Relaxed surfaces of Au2AsP2 (C2/m)

Miller indices refer to the conventional cell with roughly a = 6.0 Å, b = 14.9 Å, c = 4.9 Å, beta = 111.3°. A slab's termination, or an adsorbate's site, needn't be the most stable one. Unless it was free, the lattice is the bulk crystal's, which may come from another functional.

A (111) slab (16 As, 32 Au and 32 P atoms), relaxed in r2SCAN:
80
Lattice="8.832 0 0 3.7589 15.0326 0 0 0 26.3177" pbc="T T F"
P 7.816 2.827 7.838
P 5.486 10.331 7.761
As 2.413 1.071 8.017
As 8.732 8.352 8.068
Au 8.947 12.27 8.077
Au 5.552 2.802 8.438
Au 3.27 10.169 8.457
P 5.436 6.708 8.622
P 11.618 14.188 8.563
P 3.227 3.143 8.683
Au 6.201 12.354 8.732
Au 8.782 4.724 8.788
P 9.797 10.297 8.779
As 8.894 1.146 8.852
As 6.464 8.713 9.05
Au 9.382 14.696 9.136
Au 3.184 6.938 9.163
P 7.039 14.45 9.428
P 9.7 6.757 9.485
Au 6.216 5.152 10.208
Au 3.66 12.665 10.161
P 2.847 3.323 10.829
P 9.199 10.764 10.86
As 5.994 1.481 11.131
As 3.521 8.992 11.12
Au 6.865 10.729 11.236
Au 9.379 3.251 11.309
P 9.171 7.184 11.6
P 6.589 14.763 11.568
P 7.08 3.523 11.701
Au 3.691 5.355 11.682
P 4.56 11.059 11.679
Au 9.999 12.841 11.668
Au 6.86 7.407 12.006
Au 4.285 14.955 11.979
As 3.823 1.742 12.291
As 10.176 9.202 12.31
P 4.557 7.384 12.525
P 10.827 14.906 12.488
Au 7.456 13.189 13.115
Au 10.025 5.656 13.202
P 6.653 3.939 13.83
P 4.091 11.461 13.792
As 1.066 2.07 14.027
As 7.304 9.643 14.007
Au 4.363 3.889 14.339
Au 10.62 11.438 14.312
P 6.642 0.289 14.617
Au 7.482 6.003 14.649
P 4.088 7.786 14.639
Au 4.957 13.49 14.636
P 8.31 11.661 14.717
P 2.06 4.081 14.75
Au 4.343 0.561 15.009
Au 10.615 8.115 15.081
As 7.728 2.331 15.186
As 5.127 9.853 15.198
P 2.042 0.489 15.489
P 8.281 8.081 15.458
Au 11.265 13.693 16.11
Au 4.988 6.18 16.156
P 7.78 12.088 16.833
P 1.609 4.394 16.89
Au 8.098 4.148 17.182
Au 5.464 11.906 17.154
As 11.017 10.132 17.267
As 4.827 2.666 17.466
P 7.683 8.547 17.539
Au 8.698 14.121 17.53
P 1.663 0.669 17.635
Au 2.448 6.49 17.585
P 3.213 12.136 17.696
P 5.863 4.657 17.755
Au 8.169 1.01 17.88
Au 5.378 8.675 17.861
Au 8.533 6.574 18.241
As 8.749 10.492 18.25
As 2.477 2.741 18.3
P 5.906 0.985 18.48
P 3.163 8.513 18.557

A (001) slab (6 As, 12 Au and 12 P atoms), relaxed in r2SCAN:
30
Lattice="5.9403 0 0 2.9702 7.3558 0 0 0 28.0045" pbc="T T F"
As 5.333 7.153 7.474
Au 2.938 3.684 8.129
P 1.641 1.76 8.586
P 3.912 5.724 8.65
Au 7.494 6.356 8.76
Au 5.325 1.697 9.405
P 5.619 5.431 10.087
P 3.068 1.76 10.278
Au 5.82 3.641 11.636
Au 2.881 3.592 11.74
As 5.591 7.209 11.658
As 3.111 7.318 11.847
P 5.75 1.841 13.207
P 2.769 5.424 13.211
Au 3.537 1.702 14.002
Au 6.507 5.539 14.002
P 1.324 1.841 14.798
P 4.304 5.424 14.794
As 3.962 7.318 16.158
Au 4.193 3.592 16.264
As 7.422 7.209 16.346
Au 7.194 3.641 16.369
P 4.006 1.76 17.726
P 7.394 5.431 17.917
Au 1.748 1.697 18.6
Au 5.52 6.356 19.244
P 5.432 1.76 19.418
P 3.161 5.724 19.355
Au 4.135 3.684 19.876
As 7.681 7.153 20.531
